Relaxed structures from a DFT study of a Si dangling bond (backed by two Si and one Ge) near the interface of HfO2/SiO2 on Si0.75Ge0.25(001) strained to Si

They can include metastable forms and reference structures, such as a clean host or a free molecule. Learned potentials proposed many of the starting structures, and made any amorphous part.

A reaction's end (Ge22H5Hf33O130Si100, net moment 1 μB), relaxed in r2SCAN:
290
Lattice="10.8885 0 0 0 10.8885 0 1.0626 -0.3853 38.1647" pbc="T T T"
O 2.841 2.769 0.082
O 8.309 8.14 0.129
Si 4.047 3.866 0.223
Si 9.475 9.275 0.2
Si 1.592 1.753 0.328
Si 1.998 7.062 0.294
Si 4.069 9.394 0.28
Si 7.204 6.984 0.402
Si 7.502 1.806 0.487
Si 9.142 3.577 0.486
Ge 2.826 0.061 1.542
Si 0.243 8.143 1.499
Si 8.515 0.056 1.635
Si 5.676 2.779 1.608
Si 3.07 5.511 1.638
Ge 5.587 8.185 1.63
Ge 8.302 5.394 1.734
Ge 0.066 2.759 1.765
Si 4.293 1.38 2.937
Ge 1.557 4.216 2.996
Si 9.807 6.795 2.961
Si 1.518 9.526 2.969
Ge 7.019 9.619 2.968
Si 6.914 4.096 3.134
Si 4.334 6.811 3.11
Si 9.765 1.298 3.175
Ge 8.402 8.165 4.347
Si 5.612 0.046 4.371
Ge 2.931 2.742 4.356
Si 8.344 2.718 4.427
Si 0.201 5.513 4.433
Si 2.91 8.204 4.369
Si 0.257 -0.04 4.469
Si 5.649 5.478 4.513
Si 1.588 1.373 5.802
Si 6.973 1.373 5.752
Si 4.256 4.111 5.785
Si 9.733 4.101 5.778
Si 7.04 6.836 5.822
Si 1.565 6.859 5.755
Si 9.739 9.525 5.774
Si 4.284 9.553 5.766
Ge 8.353 0.008 7.135
Ge 5.61 2.723 7.144
Si 2.966 0.048 7.164
Si 0.208 2.737 7.157
Ge 2.904 5.487 7.162
Si 8.409 5.478 7.169
Si 5.655 8.2 7.164
Ge 11.068 8.153 7.17
Si 9.734 1.375 8.523
Si 1.542 4.109 8.548
Ge 6.998 4.126 8.539
Si 4.315 6.825 8.546
Ge 1.57 9.572 8.54
Si 4.292 1.376 8.585
Si 9.722 6.804 8.598
Si 7.006 9.54 8.562
Si 5.688 0.033 9.934
Si 11.034 0.006 9.905
Ge 8.357 2.706 9.947
Si 2.947 2.797 9.9
Si 5.631 5.474 9.945
Si 11.093 5.452 9.95
Si 8.357 8.187 9.943
Ge 2.962 8.181 9.958
Si 1.545 1.402 11.128
Si 9.697 4.12 11.286
Si 1.56 6.81 11.328
Si 6.983 6.833 11.292
Si 9.695 9.546 11.348
Si 4.37 9.57 11.294
Si 7 1.349 11.395
Si 4.308 4.117 11.358
Ge 2.947 0.11 12.51
Ge 11.054 2.666 12.544
Si 2.975 5.535 12.704
Ge 8.328 5.476 12.699
Si 11.091 8.181 12.681
Si 8.341 -0.017 12.792
Si 5.661 2.735 12.765
Ge 5.674 8.2 12.76
Ge 1.566 4.071 13.886
Si 1.636 9.596 13.878
Si 4.293 1.327 14.079
Si 9.771 1.322 14.063
Si 9.745 6.845 14.081
Si 6.982 4.101 14.173
Si 4.232 6.908 14.192
Ge 7.055 9.53 14.354
Si 2.642 2.5 15.234
Si 10.923 5.209 15.236
Si 0.542 0.177 15.304
Si 8.715 2.964 15.325
Si 5.043 10.389 15.349
Si 3.245 8.761 15.352
Si 5.836 5.761 15.456
Si 8.258 7.83 15.631
O 1.568 1.375 15.743
O 9.819 4.1 15.802
O 7.058 6.758 15.892
H 0.802 5.819 16.341
O 3.065 3.303 16.58
O 8.195 2.18 16.664
O 11.184 10.248 16.712
O 2.467 8.646 16.827
O 5.109 5.425 16.881
O 8.901 8.073 17.127
Si 1.271 9.365 17.684
O 6.479 3.547 18.006
Si 2.593 3.373 18.125
Si 7.866 2.72 18.155
O 1.072 3.973 18.241
O 10.043 5.911 18.164
Si 5.316 4.637 18.268
Si 9.787 7.498 18.368
O 11.217 8.254 18.389
O 9.227 3.477 18.649
O 2.686 1.894 18.745
O 3.831 4.208 18.793
Si 10.507 4.491 18.815
O 1.964 10.262 18.84
O 7.452 1.526 19.135
H 5.084 8.447 19.282
O 5.954 5.544 19.451
H 5.063 7.724 19.504
Si 2.067 0.753 19.69
O 8.998 7.736 19.792
O 0.567 1.277 20.054
O 6.672 10.106 20.147
Si 7.534 0.574 20.425
O 10.724 4.732 20.387
O 9.127 0.272 20.608
O 2.929 0.56 21.037
Si 6.378 5.165 20.974
Si 10.394 1.036 21.223
O 7.823 4.515 21.246
Si 9.176 7.986 21.389
Hf 5.973 8.791 21.425
O 5.269 4.134 21.594
O 6.356 6.642 21.667
O 7.073 1.242 21.812
O 3.254 5.753 21.824
O 10.341 8.95 21.763
Hf 9.712 4.461 21.997
O 10.035 2.417 22.071
O 4.145 8.227 22.118
O 9.303 6.574 22.238
O 7.822 8.558 22.194
O 2.832 3.133 22.323
O 1.542 7.689 22.31
Si 3.875 4.35 22.352
O 11.047 0.276 22.499
Si 2.999 7.168 22.552
O 5.386 10.271 22.717
Hf 3.134 1.021 22.954
O 11.286 4.816 23.309
Hf 0.68 9.224 23.291
Hf 7.56 6.626 23.492
O 2.568 9.948 23.455
Hf 6.562 0.84 23.687
O 4.887 1.95 23.739
O 1.581 1.806 23.904
O 3.828 4.582 24.01
O 6.459 4.992 23.979
Hf 10.425 1.528 24.125
O 8.85 4.852 24.108
O 8.401 1.968 24.171
O 3.323 7.176 24.224
O 5.869 7.59 24.224
Hf 1.833 3.819 24.339
Hf 4.437 9.171 24.267
O 11.449 7.814 24.822
Hf 10.415 6.021 24.898
O 8.714 7.438 24.947
O 10.623 10.586 24.893
O 6.21 10.131 25.04
O 3.705 0.331 25.212
Hf 7.493 3.591 25.172
Hf 5.027 5.902 25.152
O 10.985 3.065 25.421
O 1.363 5.466 25.637
O 6.566 1.656 25.7
Hf 4.528 2.184 25.879
O 2.705 3.001 26.064
O 5.577 3.995 26.092
Hf 2.146 7.303 26.171
O 3.701 8.762 26.177
O 6.689 6.251 26.49
O 3.748 6.007 26.675
O 8.589 9.753 26.68
O 9.77 5.979 26.771
Hf 6.804 -0.261 26.907
Hf 8.283 7.57 26.944
Hf 10.508 10.403 26.949
O 1.442 0.76 27.005
O 1.267 9.104 27.027
O 7.984 3.738 27.066
Hf 3.008 10.458 27.054
O 9.912 1.436 27.188
Hf 0.928 2.7 27.318
O 4.679 0.873 27.509
O 6.478 8.802 27.713
Hf 6.498 4.897 28.056
O 1.935 6.89 28.235
O 9.961 7.929 28.178
O 7.253 1.114 28.344
O 10.376 3.896 28.361
Hf 8.864 2.476 28.534
O 2.227 3.777 28.482
O 4.892 3.651 28.616
Hf 3.367 5.457 28.656
O 8.01 6.155 28.713
Hf 9.942 5.838 28.911
O 5.213 6.372 29.011
O 2.76 9.705 29.02
O 10.607 10.319 29.032
Hf 0.822 8.496 29.135
Hf 5.585 1.86 29.361
O 0.912 1.851 29.506
Hf 5.753 8.314 29.546
O 7.287 3.449 29.561
O 5.396 10.47 29.82
O 3.716 1.49 30.054
O 11.054 6.922 30.273
O 9.265 1.862 30.43
Hf 2.345 2.953 30.36
O 2.892 5.096 30.543
O 7.37 8.194 30.523
Hf 10.887 0.474 30.742
Hf 3.59 10.345 30.674
O 9.525 4.649 30.894
O 4.388 8.453 31.044
O 0.911 9.346 31.043
O 5.839 2.486 31.395
Hf 7.916 3.226 31.551
O 1.935 0.841 31.759
O 1.041 3.671 31.812
Si 10.563 4.487 32.112
Si 7.698 8.39 32.092
O 3.489 3.363 32.23
O 7.06 4.912 32.225
Hf 11.151 7.852 32.296
O 9.869 0.076 32.434
O 2.378 7.195 32.417
O 9.158 7.828 32.359
O 7.449 9.936 32.469
Hf 2.499 5.167 32.617
Si 4.82 2.584 32.67
O 7.794 1.69 32.787
O 11.22 5.797 32.78
O 6.485 7.574 32.906
O 3.198 9.821 32.856
O 4.25 1.101 33.044
Si 8.396 0.23 33.078
Si 2.737 0.46 33.147
O 4.71 5.926 33.095
Hf 4.04 7.935 33.114
O 9.74 3.571 33.211
Si 6.36 5.922 33.24
O 5.43 3.305 34.002
O 11.186 8.707 34.087
O 1.912 0.767 34.465
O 2.424 5.174 34.58
O 8.25 0.048 34.703
O 7.172 5.824 34.654
Si 9.963 3.42 34.872
O 3.402 7.589 34.973
O 11.492 2.871 35.208
O 8.772 2.492 35.414
O 9.624 4.9 35.414
O 9.246 7.456 35.395
O 3.474 2.531 35.481
Si 5.101 2.785 35.529
Si 10.745 8.124 35.518
Si 1.942 1.951 35.583
Si 8.476 6.047 35.61
Si 2.425 6.428 35.598
Si 7.791 1.223 35.711
O 6.178 1.55 35.665
O 11.806 6.959 35.881
O 5.437 3.781 36.78
O 10.806 9.201 36.767
O 1.847 1.263 37.047
O 2.836 5.856 37.069
O 7.863 5.973 37.113
O 8.114 0.76 37.216
H 5.785 9.582 37.239
H 10.705 3.63 37.334
O 4.017 7.911 37.969

A reaction's end (Ge22H5Hf33O130Si100, net moment 1 μB), relaxed in r2SCAN:
290
Lattice="10.8885 0 0 0 10.8885 0 1.0626 -0.3853 38.1647" pbc="T T T"
O 2.84 2.769 0.076
O 8.308 8.139 0.124
Si 4.046 3.865 0.22
Si 9.474 9.273 0.197
Si 1.591 1.752 0.324
Si 1.996 7.06 0.291
Si 4.066 9.392 0.275
Si 7.203 6.983 0.398
Si 7.5 1.805 0.483
Si 9.14 3.575 0.481
Ge 2.823 0.06 1.536
Si 0.241 8.14 1.495
Si 8.512 0.054 1.631
Si 5.674 2.777 1.603
Si 3.068 5.509 1.634
Ge 5.585 8.183 1.624
Ge 8.3 5.393 1.729
Ge 0.064 2.757 1.76
Si 4.29 1.378 2.932
Ge 1.554 4.214 2.991
Si 9.805 6.793 2.957
Si 1.516 9.525 2.964
Ge 7.016 9.617 2.963
Si 6.912 4.094 3.129
Si 4.332 6.809 3.105
Si 9.763 1.297 3.17
Ge 8.398 8.163 4.342
Si 5.608 0.044 4.365
Ge 2.928 2.739 4.351
Si 8.341 2.716 4.421
Si 0.198 5.51 4.428
Si 2.907 8.203 4.363
Si 0.254 -0.043 4.464
Si 5.646 5.475 4.508
Si 6.969 1.37 5.746
Si 1.562 6.857 5.749
Si 1.584 1.37 5.797
Si 4.253 4.109 5.779
Si 9.73 4.099 5.772
Si 7.037 6.834 5.817
Si 9.736 9.523 5.769
Si 4.281 9.551 5.76
Ge 8.348 0.006 7.129
Ge 5.606 2.719 7.138
Si 2.962 0.045 7.158
Si 0.204 2.735 7.151
Ge 2.9 5.485 7.155
Si 8.405 5.476 7.164
Si 5.651 8.197 7.158
Ge 11.064 8.151 7.164
Si 9.729 1.373 8.516
Si 1.538 4.107 8.541
Ge 6.994 4.122 8.532
Si 4.311 6.823 8.54
Ge 1.567 9.569 8.535
Si 4.287 1.372 8.581
Si 9.718 6.802 8.593
Si 7.001 9.538 8.554
Si 5.683 0.029 9.928
Si 11.029 0.004 9.898
Ge 8.354 2.704 9.941
Si 2.94 2.794 9.894
Si 11.09 5.45 9.943
Si 5.626 5.469 9.936
Si 8.351 8.185 9.935
Ge 2.957 8.178 9.953
Si 1.537 1.401 11.122
Si 4.302 4.114 11.35
Si 9.694 4.118 11.28
Si 1.556 6.806 11.323
Si 6.978 6.828 11.281
Si 9.691 9.544 11.34
Si 4.365 9.567 11.29
Si 6.995 1.346 11.387
Ge 2.94 0.11 12.501
Ge 11.048 2.664 12.542
Si 2.97 5.53 12.7
Ge 8.326 5.477 12.689
Si 11.084 8.179 12.673
Si 8.338 -0.019 12.784
Si 5.655 2.733 12.754
Ge 5.668 8.19 12.752
Ge 1.56 4.067 13.886
Si 1.628 9.595 13.867
Si 4.285 1.329 14.068
Si 9.762 1.322 14.063
Si 9.739 6.845 14.076
Si 6.979 4.101 14.156
Si 4.227 6.9 14.189
Ge 7.053 9.521 14.338
Si 2.638 2.496 15.235
Si 10.914 5.208 15.232
Si 0.535 0.175 15.296
Si 8.703 2.968 15.322
Si 3.236 8.756 15.339
Si 5.034 10.374 15.306
Si 5.837 5.752 15.449
Si 8.253 7.829 15.628
O 1.565 1.368 15.74
O 9.809 4.101 15.8
O 7.056 6.753 15.884
H 0.789 5.824 16.338
O 3.06 3.298 16.582
O 8.163 2.196 16.66
O 11.171 10.243 16.7
O 2.461 8.651 16.814
O 5.125 5.39 16.871
O 8.889 8.077 17.127
Si 1.263 9.365 17.673
H 4.923 0.192 17.976
Si 2.579 3.391 18.124
O 6.455 3.517 18.074
Si 7.856 2.705 18.165
O 1.057 3.992 18.222
O 10.021 5.913 18.165
Si 5.31 4.64 18.281
Si 9.778 7.502 18.366
O 11.212 8.252 18.38
H 4.908 0.651 18.561
O 9.217 3.471 18.648
O 2.648 1.922 18.763
O 3.816 4.226 18.794
Si 10.492 4.492 18.807
O 1.949 10.272 18.825
O 7.486 1.479 19.125
O 5.951 5.566 19.448
Si 2.047 0.755 19.683
O 9.001 7.742 19.799
O 11.431 1.262 20.05
O 6.676 10.056 20.154
Si 7.533 0.535 20.422
O 10.722 4.724 20.381
O 9.12 0.232 20.64
O 2.913 0.563 21.03
Si 6.386 5.175 20.963
Si 10.386 1.019 21.23
O 7.829 4.516 21.237
Si 9.193 7.983 21.394
Hf 5.997 8.784 21.475
O 5.279 4.144 21.589
O 6.382 6.646 21.669
O 7.055 1.217 21.799
O 3.247 5.745 21.822
O 10.363 8.944 21.76
Hf 9.715 4.452 21.99
O 4.144 8.217 22.042
O 10.029 2.405 22.071
O 9.319 6.568 22.239
O 7.853 8.557 22.226
O 2.845 3.129 22.322
Si 3.884 4.351 22.347
O 1.545 7.683 22.313
O 11.056 0.272 22.505
Si 3.009 7.171 22.53
O 5.39 10.263 22.734
Hf 3.138 1.021 22.942
O 11.29 4.804 23.306
Hf 0.692 9.221 23.291
O 2.585 9.942 23.449
Hf 7.579 6.623 23.494
Hf 6.571 0.839 23.689
O 4.893 1.943 23.739
O 1.59 1.803 23.9
O 3.837 4.585 24.006
O 6.466 4.993 23.976
Hf 10.433 1.527 24.126
O 8.856 4.85 24.11
O 8.405 1.964 24.165
O 3.343 7.192 24.206
O 5.876 7.602 24.199
Hf 1.843 3.817 24.333
Hf 4.435 9.181 24.285
O 11.459 7.814 24.824
Hf 10.426 6.018 24.894
O 8.728 7.438 24.947
O 10.633 10.586 24.896
O 6.216 10.135 25.048
Hf 5.035 5.908 25.141
O 3.711 0.322 25.219
Hf 7.498 3.591 25.169
O 10.994 3.063 25.419
O 1.376 5.466 25.628
O 6.573 1.659 25.7
Hf 4.535 2.184 25.877
O 2.712 2.999 26.06
O 5.583 3.997 26.088
Hf 2.153 7.303 26.17
O 3.712 8.758 26.189
O 6.696 6.258 26.479
O 3.756 6.008 26.666
O 8.598 9.754 26.68
O 9.785 5.98 26.768
Hf 6.814 -0.26 26.912
Hf 8.294 7.571 26.941
Hf 10.517 10.404 26.949
O 1.45 0.761 27.007
O 1.277 9.105 27.028
O 7.992 3.742 27.061
Hf 3.015 10.46 27.062
O 9.918 1.437 27.187
Hf 0.935 2.701 27.316
O 4.686 0.877 27.51
O 6.488 8.802 27.712
Hf 6.505 4.901 28.047
O 1.941 6.889 28.23
O 9.969 7.931 28.177
O 7.261 1.118 28.346
O 10.384 3.898 28.358
Hf 8.871 2.479 28.532
O 2.235 3.776 28.477
O 4.899 3.655 28.61
Hf 3.375 5.455 28.65
O 8.018 6.158 28.704
Hf 9.95 5.839 28.908
O 5.22 6.373 29.004
O 2.765 9.705 29.025
O 10.614 10.319 29.032
Hf 0.829 8.496 29.135
Hf 5.592 1.866 29.358
O 0.917 1.852 29.503
Hf 5.76 8.313 29.544
O 7.293 3.454 29.557
O 5.405 10.47 29.815
O 3.723 1.492 30.051
O 11.062 6.921 30.271
O 9.271 1.865 30.428
Hf 2.35 2.953 30.357
O 2.9 5.097 30.537
O 7.377 8.189 30.521
Hf 10.893 0.475 30.741
Hf 3.603 10.348 30.676
O 9.53 4.652 30.889
O 4.397 8.454 31.043
O 0.911 9.346 31.043
O 5.843 2.491 31.391
Hf 7.921 3.228 31.548
O 1.94 0.842 31.755
O 1.046 3.673 31.806
Si 10.567 4.489 32.108
Si 7.702 8.389 32.09
O 3.492 3.364 32.227
O 7.064 4.915 32.221
Hf 11.155 7.853 32.296
O 9.872 0.079 32.432
O 2.383 7.197 32.413
O 9.162 7.827 32.358
O 7.453 9.937 32.462
Hf 2.504 5.168 32.612
Si 4.825 2.586 32.666
O 7.796 1.69 32.782
O 11.224 5.798 32.777
O 6.489 7.576 32.905
O 3.204 9.822 32.854
O 4.255 1.101 33.037
Si 8.398 0.231 33.074
Si 2.741 0.461 33.143
O 4.713 5.927 33.09
Hf 4.044 7.935 33.113
O 9.742 3.571 33.205
Si 6.363 5.922 33.237
O 5.433 3.307 33.998
O 11.189 8.709 34.086
O 1.915 0.767 34.46
O 2.428 5.174 34.575
O 8.25 0.047 34.697
O 7.174 5.823 34.65
Si 9.965 3.419 34.867
O 3.405 7.588 34.97
O 11.494 2.871 35.202
O 8.774 2.491 35.407
O 9.626 4.899 35.408
O 9.248 7.455 35.39
O 3.476 2.531 35.475
Si 5.103 2.785 35.525
Si 10.748 8.124 35.516
Si 1.944 1.951 35.578
Si 8.478 6.046 35.606
Si 2.427 6.426 35.595
Si 7.792 1.223 35.706
O 6.179 1.55 35.66
O 11.809 6.958 35.876
O 5.438 3.781 36.776
O 10.808 9.199 36.764
O 1.847 1.263 37.041
O 2.836 5.853 37.064
O 7.864 5.971 37.109
O 8.115 0.759 37.21
H 5.781 9.58 37.233
H 10.702 3.627 37.329
O 4.014 7.909 37.965

A reaction's end (Ge22H5Hf33O130Si100, net moment 1 μB), relaxed in r2SCAN under constraints:
290
Lattice="10.8885 0 0 0 10.8885 0 1.0626 -0.3853 38.1647" pbc="T T T"
O 2.84 2.785 0.084
O 8.309 8.155 0.131
Si 4.047 3.882 0.224
Si 9.475 9.29 0.202
Si 1.593 1.767 0.332
Si 1.999 7.077 0.296
Si 4.069 9.409 0.283
Si 7.204 6.999 0.405
Si 7.503 1.822 0.49
Si 9.143 3.592 0.488
Ge 2.828 0.077 1.546
Si 0.244 8.159 1.501
Si 8.516 0.072 1.638
Si 5.677 2.796 1.609
Si 3.071 5.527 1.641
Ge 5.588 8.201 1.633
Ge 8.304 5.41 1.736
Ge 0.067 2.775 1.769
Si 4.295 1.399 2.939
Ge 1.558 4.232 2.999
Si 9.809 6.812 2.963
Si 1.519 9.542 2.973
Ge 7.019 9.636 2.971
Si 6.915 4.112 3.137
Si 4.335 6.827 3.113
Si 9.766 1.314 3.178
Ge 8.403 8.183 4.349
Si 5.614 0.067 4.375
Si 8.345 2.735 4.43
Ge 2.933 2.758 4.359
Si 0.203 5.53 4.436
Si 2.911 8.221 4.373
Si 0.258 -0.024 4.473
Si 5.651 5.495 4.516
Si 1.589 1.39 5.805
Si 6.977 1.391 5.759
Si 4.26 4.127 5.788
Si 9.734 4.12 5.78
Si 1.566 6.875 5.761
Si 7.041 6.855 5.824
Si 9.741 9.541 5.778
Si 4.283 9.576 5.766
Ge 8.359 0.026 7.143
Si 2.963 0.064 7.17
Ge 5.614 2.742 7.152
Si 0.209 2.756 7.159
Ge 2.908 5.503 7.166
Si 8.411 5.499 7.172
Si 5.658 8.227 7.16
Ge 11.068 8.169 7.177
Si 9.741 1.394 8.53
Ge 7.002 4.15 8.543
Si 4.318 6.856 8.537
Si 4.293 1.39 8.589
Si 1.542 4.125 8.551
Si 9.72 6.823 8.608
Ge 1.565 9.59 8.55
Si 7.009 9.559 8.567
Si 5.689 0.049 9.941
Si 11.035 0.025 9.926
Ge 8.363 2.725 9.949
Si 2.946 2.811 9.904
Si 5.638 5.516 9.935
Si 11.095 5.468 9.954
Ge 2.962 8.197 9.96
Si 8.357 8.209 9.957
Si 1.563 1.407 11.149
Si 9.707 4.131 11.292
Si 4.307 4.162 11.325
Si 1.556 6.83 11.33
Si 6.983 6.86 11.31
Si 4.374 9.578 11.298
Si 6.996 1.379 11.394
Si 9.683 9.572 11.373
Ge 2.987 0.127 12.546
Ge 11.061 2.667 12.558
Si 5.65 2.788 12.727
Si 2.97 5.543 12.7
Ge 8.338 5.493 12.703
Si 11.1 8.209 12.692
Si 8.316 0.017 12.819
Ge 5.666 8.214 12.782
Ge 1.579 4.067 13.895
Si 1.654 9.614 13.898
Si 4.336 1.383 14.044
Si 9.77 1.337 14.085
Si 9.764 6.855 14.081
Si 6.981 4.115 14.156
Si 4.213 6.903 14.199
Ge 7.027 9.548 14.379
Si 0.544 0.185 15.317
Si 2.676 2.485 15.254
Si 8.703 2.984 15.33
Si 10.929 5.211 15.251
Si 5.834 5.758 15.45
Si 3.19 8.711 15.405
Si 8.258 7.832 15.633
O 1.591 1.367 15.753
O 9.811 4.117 15.81
O 7.072 6.741 15.865
Si 5.16 9.989 15.888
H 0.8 5.823 16.361
O 3.066 3.308 16.595
O 8.163 2.211 16.667
O 11.16 10.259 16.722
H 5.056 0.201 16.843
O 2.351 8.549 16.841
O 5.121 5.412 16.876
H 5.636 9.167 17.026
O 8.877 8.068 17.139
Si 1.222 9.356 17.704
Si 2.587 3.387 18.139
O 6.463 3.55 18.072
Si 7.851 2.721 18.171
O 1.061 3.98 18.244
O 10.03 5.918 18.182
Si 5.308 4.661 18.286
Si 9.745 7.5 18.395
O 11.149 8.297 18.455
O 9.219 3.473 18.662
O 2.677 1.912 18.765
O 3.818 4.234 18.803
Si 10.496 4.493 18.823
O 1.968 10.268 18.816
O 7.454 1.496 19.123
O 5.941 5.586 19.457
Si 2.058 0.749 19.683
O 8.945 7.719 19.817
O 11.438 1.255 20.045
O 6.654 10.07 20.146
Si 7.519 0.545 20.415
O 10.72 4.73 20.395
O 9.112 0.246 20.612
O 2.913 0.554 21.036
Si 6.376 5.185 20.968
Si 10.379 1.021 21.217
O 7.819 4.524 21.237
Si 9.168 7.983 21.406
Hf 5.985 8.792 21.468
O 5.271 4.151 21.593
O 6.372 6.653 21.682
O 7.056 1.214 21.804
O 3.236 5.746 21.825
O 10.346 8.941 21.751
Hf 9.7 4.454 21.997
O 10.022 2.407 22.06
O 4.137 8.219 22.052
O 7.833 8.569 22.236
O 2.84 3.129 22.322
Si 3.875 4.353 22.35
O 9.303 6.572 22.257
O 1.536 7.688 22.308
O 11.035 0.27 22.498
Si 2.999 7.173 22.533
O 5.379 10.266 22.735
Hf 3.132 1.021 22.945
O 11.277 4.805 23.31
Hf 0.679 9.222 23.285
Hf 7.561 6.627 23.507
O 2.57 9.943 23.451
Hf 6.565 0.84 23.691
O 4.887 1.945 23.741
O 1.578 1.804 23.894
O 3.825 4.586 24.009
O 6.453 4.994 23.983
Hf 10.422 1.529 24.119
O 8.844 4.852 24.118
O 8.396 1.971 24.165
O 3.328 7.193 24.208
O 5.861 7.601 24.215
Hf 1.831 3.818 24.334
Hf 4.425 9.181 24.286
O 11.447 7.817 24.821
Hf 10.414 6.022 24.896
O 10.621 10.591 24.895
O 8.716 7.444 24.955
Hf 5.021 5.907 25.148
O 6.205 10.137 25.05
O 3.7 0.325 25.218
Hf 7.487 3.594 25.175
O 10.986 3.06 25.419
O 1.364 5.468 25.629
O 6.566 1.66 25.703
Hf 4.526 2.186 25.877
O 2.702 3 26.06
O 5.571 3.998 26.095
Hf 2.14 7.306 26.171
O 3.699 8.761 26.189
O 6.686 6.258 26.485
O 3.742 6.012 26.671
O 8.588 9.76 26.685
O 9.776 5.984 26.772
Hf 6.803 -0.255 26.915
Hf 8.283 7.576 26.948
Hf 10.507 10.409 26.95
O 1.441 0.765 27.011
O 1.265 9.109 27.029
O 7.981 3.745 27.068
Hf 3.005 10.462 27.063
O 9.91 1.442 27.194
Hf 0.925 2.704 27.317
O 4.676 0.88 27.511
O 6.478 8.806 27.716
Hf 6.495 4.905 28.055
O 1.928 6.892 28.232
O 9.958 7.935 28.182
O 7.251 1.122 28.349
O 10.375 3.902 28.362
Hf 8.862 2.484 28.537
O 2.227 3.78 28.48
O 4.89 3.661 28.621
Hf 3.364 5.462 28.655
O 8.009 6.161 28.711
Hf 9.942 5.844 28.912
O 5.21 6.379 29.009
O 2.757 9.709 29.025
O 10.605 10.324 29.035
Hf 0.819 8.502 29.137
Hf 5.583 1.869 29.363
O 0.91 1.857 29.509
Hf 5.751 8.319 29.549
O 7.285 3.458 29.564
O 5.394 10.474 29.819
O 3.714 1.497 30.056
O 11.054 6.928 30.275
O 9.263 1.869 30.433
Hf 2.343 2.959 30.36
O 2.887 5.104 30.542
O 7.369 8.199 30.526
Hf 10.885 0.48 30.745
Hf 3.589 10.352 30.678
O 9.524 4.656 30.895
O 4.387 8.46 31.047
O 0.908 9.352 31.046
O 5.838 2.493 31.397
Hf 7.915 3.234 31.553
O 1.933 0.848 31.762
O 1.04 3.677 31.814
Si 10.562 4.494 32.114
Si 7.697 8.397 32.096
O 3.489 3.372 32.23
O 7.059 4.92 32.228
Hf 11.15 7.859 32.3
O 9.867 0.084 32.438
O 2.378 7.203 32.42
O 9.157 7.835 32.362
O 7.448 9.944 32.472
Hf 2.498 5.175 32.619
Si 4.819 2.592 32.672
O 7.792 1.698 32.79
O 11.219 5.804 32.781
O 6.484 7.582 32.91
O 3.198 9.829 32.859
O 4.248 1.109 33.046
Si 8.394 0.238 33.082
Si 2.735 0.468 33.15
O 4.709 5.934 33.098
Hf 4.04 7.942 33.117
O 9.739 3.579 33.213
Si 6.359 5.929 33.244
O 5.429 3.314 34.003
O 11.185 8.716 34.089
O 1.912 0.775 34.468
O 2.423 5.184 34.582
O 8.248 0.057 34.706
O 7.171 5.832 34.657
Si 9.962 3.429 34.874
O 3.401 7.598 34.975
O 11.491 2.88 35.21
O 8.771 2.502 35.415
O 9.623 4.909 35.416
O 9.246 7.466 35.396
O 3.473 2.541 35.482
Si 5.1 2.795 35.531
Si 10.745 8.134 35.52
Si 1.941 1.96 35.585
Si 8.475 6.057 35.613
Si 2.424 6.437 35.601
Si 7.79 1.233 35.714
O 6.177 1.56 35.669
O 11.805 6.969 35.884
O 5.437 3.794 36.779
O 10.806 9.212 36.767
O 1.848 1.275 37.051
O 2.837 5.869 37.072
O 7.864 5.985 37.117
O 8.114 0.772 37.219
H 5.785 9.598 37.242
H 10.707 3.644 37.337
O 4.018 7.926 37.971
